Relaxed structures: P42/mnm CrO2(110) on P-3m1 Ti2O(10-10)

3 cells of CrO2(110) on 4 of Ti2O(10-10), with [001] along [1-210]; the film is strained by +3.0% and +1.2% in the plane and −2.3% along its normal. The learned potential PET-MAD placed the film on the substrate, for up to three pairs of terminations. DFT then relaxed up to 6 Å on each side of the interface, with the rest of the substrate held and the rest of the film rigid, and the same atoms of each slab alone.

The strained slab of P42/mnm CrO2(110) alone (24 Cr and 48 O atoms), relaxed in r2SCAN+rVV10:
72
Lattice="2.9481 0 0 0 19.2545 0 0 0 25.6" pbc="T T F"
O 0.004 1.795 7.004
O 0.004 8.213 7.003
O 0.004 14.632 7.003
Cr 1.477 1.802 8.018
O 1.478 3.795 8.044
O 1.477 6.223 8.046
Cr 1.477 8.22 8.018
O 1.477 10.213 8.044
O 1.477 12.641 8.046
Cr 1.477 14.638 8.018
O 1.477 16.631 8.044
O 1.477 19.059 8.046
Cr 0.003 5.01 8.29
Cr 0.003 11.428 8.29
Cr 0.003 17.846 8.29
O 0.003 1.799 9.356
O 0.003 8.217 9.356
O 0.003 14.635 9.356
O 0.003 5.009 10.043
O 0.003 11.427 10.043
O 0.003 17.845 10.043
O 1.477 0.539 11.24
Cr 0.004 1.8 11.203
O 1.478 3.06 11.239
O 1.477 6.957 11.24
Cr 0.004 8.218 11.203
O 1.478 9.478 11.24
O 1.477 13.375 11.239
Cr 0.004 14.636 11.203
O 1.478 15.896 11.239
Cr 1.478 5.009 11.293
Cr 1.478 11.427 11.293
Cr 1.478 17.845 11.293
O 0.003 5.008 12.48
O 0.003 11.427 12.48
O 0.003 17.845 12.48
O 0.003 1.799 13.12
O 0.003 8.218 13.12
O 0.003 14.636 13.12
Cr 1.477 1.799 14.322
O 1.477 3.742 14.322
Cr 0.003 5.008 14.322
O 1.477 6.275 14.322
Cr 1.477 8.218 14.322
O 1.477 10.16 14.322
Cr 0.003 11.427 14.322
O 1.477 12.693 14.322
Cr 1.477 14.636 14.322
O 1.477 16.578 14.322
Cr 0.003 17.845 14.322
O 1.477 19.112 14.322
O 0.003 1.799 15.524
O 0.003 8.218 15.524
O 0.003 14.636 15.524
O 0.003 5.008 16.165
O 0.003 11.427 16.165
O 0.003 17.845 16.165
O 1.477 0.533 17.366
Cr 0.003 1.799 17.366
O 1.477 3.066 17.366
Cr 1.477 5.008 17.366
O 1.477 6.951 17.366
Cr 0.003 8.218 17.366
O 1.477 9.484 17.366
Cr 1.477 11.427 17.366
O 1.477 13.369 17.366
Cr 0.003 14.636 17.366
O 1.477 15.902 17.366
Cr 1.477 17.845 17.366
O 0.003 5.008 18.568
O 0.003 11.427 18.568
O 0.003 17.845 18.568
